Relaxed crystal structures

Zr3Mn4Si4 (Immm), no spin, relaxed in r2SCAN:
{"group": "Immm", "cell": {"a": 3.956, "b": 6.333, "c": 12.725}, "sites": [["Zr", "2a", 0, 0, 0], ["Zr", "4j", 0.5, 0, 0.3748], ["Mn", "8l", 0, 0.3247, 0.3247], ["Si", "4h", 0, 0.1937, 0.5], ["Si", "4i", 0, 0, 0.2218]]}
